Relaxed point defects in PbVO3Cl (Pnma)

Each is one defect in a periodic cell, named by the atoms that it adds and removes. Nearby atoms may have rearranged, and its site needn't be the most stable one. Unless it was free, the lattice is the bulk crystal's, which may come from another functional.

F in place of one O atom (Cl16FO47Pb16V16, charge +1), loosely relaxed in r2SCAN+rVV10:
96
Lattice="-10.0261 0 7.0933 10.0261 0 7.0933 0 10.4936 7.0933" pbc="T T T"
O 0.857 2.563 2.726
V -0.29 3.987 3.065
V 0.285 1.429 4.047
O -0.843 0.004 4.256
O -0.896 5.245 4.343
O -0.857 2.71 4.432
O 1.454 1.387 5.179
O -3.601 1.308 5.425
O 6.447 1.293 5.442
O -5.952 2.623 6.325
O 4.109 2.639 6.301
Pb -1.781 4.008 6.437
V -4.701 1.301 6.621
V 5.31 1.294 6.61
Cl 1.051 3.971 6.735
Cl -1.045 1.334 7.467
Cl 8.992 1.309 7.505
Cl -1.035 6.585 7.492
Pb -8.189 1.383 7.641
V -5.318 3.927 7.573
V 4.72 3.92 7.58
Pb 1.772 1.343 7.792
Pb 1.784 6.596 7.764
O -4.07 0.003 7.858
O 5.91 0.016 7.894
O -4.099 2.589 7.877
O 5.927 2.582 7.884
O -4.101 5.26 7.884
O 5.927 5.262 7.885
O -6.439 3.928 8.752
O 3.598 3.912 8.758
O 3.615 9.158 8.763
O -1.439 3.947 9.001
O 8.584 3.966 9.013
O -1.483 9.146 9.017
O 0.896 0.044 9.821
O 0.897 2.601 9.829
O 0.926 5.282 9.84
F 0.994 10.481 9.841
Pb -3.272 1.303 9.919
Pb 6.736 1.29 9.89
Pb 6.768 6.54 9.908
Pb -3.283 6.551 9.919
O 0.909 7.9 9.898
Cl -6.066 1.298 10.235
Cl 3.96 1.297 10.245
V -0.301 3.928 10.165
Cl 3.974 6.543 10.243
V -0.427 9.079 10.248
Cl -6.079 6.548 10.255
Cl -3.964 3.919 11.037
Cl 6.073 3.922 11.036
Cl -3.979 9.174 11.049
Cl 6.078 9.167 11.026
V 0.3 1.319 11.112
V 0.338 6.516 11.081
O -0.9 2.651 11.437
Pb -6.743 3.921 11.386
Pb 3.283 3.915 11.362
O -0.885 5.21 11.44
O -1.025 7.83 11.367
Pb 3.28 9.149 11.365
Pb -6.763 9.167 11.37
O 1.45 1.322 12.274
O -8.591 6.587 12.287
O 1.436 6.556 12.276
O -3.603 6.532 12.518
O 6.45 6.545 12.539
O -5.929 5.208 13.407
O 4.11 5.202 13.389
O -5.932 7.881 13.408
O 4.103 7.88 13.388
O -5.94 10.467 13.419
O 4.11 10.45 13.383
Pb -1.77 3.928 13.476
Pb 8.259 9.213 13.457
Pb -1.8 9.209 13.606
V -4.711 6.542 13.707
V 5.315 6.545 13.707
Cl 1.046 3.952 13.797
Cl -8.98 9.208 13.823
Cl 1.032 9.2 13.751
Cl -1.045 6.569 14.555
V -5.31 9.167 14.66
V 4.706 9.166 14.665
Pb 1.771 6.604 14.892
O -4.076 7.84 14.954
O 5.907 7.829 14.986
O 3.569 9.163 15.831
O -1.434 9.195 16.075
O 0.901 5.286 16.916
O 0.898 7.852 16.918
V -0.285 9.2 17.239
V 0.296 6.59 18.214
O -0.883 7.927 18.538
O -0.889 10.474 18.529

F in place of one O atom (Cl16FO47Pb16V16, atomic moments summing to 0.9 μB), loosely relaxed in r2SCAN+rVV10:
96
Lattice="-10.0261 0 7.0933 10.0261 0 7.0933 0 10.4936 7.0933" pbc="T T T"
F 0.992 0.015 2.747
O 0.848 2.58 2.729
V -0.298 4.001 3.074
V 0.277 1.432 4.06
O -0.841 0.024 4.26
O -0.904 5.272 4.341
O -0.857 2.738 4.441
O 1.456 1.381 5.183
O -3.599 1.289 5.428
O 6.446 1.278 5.442
O -5.948 2.615 6.32
O 4.114 2.631 6.297
Pb -1.771 4.022 6.446
V -4.705 1.288 6.62
V 5.306 1.28 6.608
Cl 1.059 3.984 6.721
Cl 8.99 1.336 7.506
Cl -1.049 1.358 7.478
Cl -1.029 6.598 7.477
V -5.317 3.913 7.57
V 4.725 3.907 7.582
Pb -8.213 1.406 7.663
Pb 1.752 1.382 7.838
Pb 1.777 6.595 7.848
O 5.91 0.006 7.896
O -4.101 2.576 7.876
O 5.917 2.564 7.893
O -4.096 5.245 7.884
O 5.923 5.251 7.893
O -6.437 3.909 8.752
O 3.593 3.899 8.754
O 3.618 9.142 8.76
O -1.439 3.986 8.987
O 8.573 3.988 9.024
O -1.488 9.149 8.995
O 0.908 0.051 9.831
O 0.956 5.272 9.84
Pb -3.256 1.279 9.925
Pb 6.758 1.264 9.896
O 0.913 2.612 9.861
Pb -3.232 6.545 9.944
Pb 6.783 6.512 9.921
O 0.951 7.903 9.857
Cl -6.062 1.286 10.243
V -0.318 4.001 10.178
V -0.412 9.069 10.22
Cl 3.96 1.284 10.255
Cl -6.064 6.531 10.259
Cl 3.985 6.531 10.251
Cl -3.966 3.905 11.029
Cl 6.062 3.906 11.034
Cl -3.987 9.163 11.042
Cl 6.073 9.152 11.023
V 0.309 1.358 11.108
V 0.36 6.583 11.096
Pb 3.241 3.922 11.344
O -0.906 -0.001 11.415
O -0.916 2.653 11.435
Pb -6.753 3.908 11.379
O -0.935 5.223 11.421
O -1.037 7.869 11.414
Pb -6.773 9.135 11.364
Pb 3.252 9.131 11.363
O 1.444 1.352 12.29
O -8.585 6.611 12.282
O 1.451 6.591 12.311
O -3.593 6.515 12.525
O 6.446 6.532 12.54
Pb -1.762 3.977 13.41
O -5.916 5.19 13.4
O 4.11 5.194 13.394
O -5.922 7.871 13.399
O 4.104 7.871 13.394
O -5.932 10.449 13.414
O 4.116 10.435 13.382
Pb -1.771 9.205 13.509
Pb 8.283 9.241 13.466
V -4.712 6.531 13.706
V 5.317 6.531 13.715
Cl 1.042 3.971 13.798
Cl -8.968 9.23 13.815
Cl 1.037 9.232 13.774
Cl -1.054 6.59 14.57
V -5.302 9.155 14.662
V 4.712 9.151 14.67
Pb 1.765 6.633 14.87
O -4.083 7.821 14.962
O 5.909 7.816 14.99
O -4.078 10.491 14.961
O 3.575 9.146 15.837
O -1.432 9.221 16.066
O 0.903 5.299 16.921
O 0.906 7.872 16.926
V -0.298 9.224 17.242
V 0.306 6.609 18.208
O -0.889 7.941 18.535
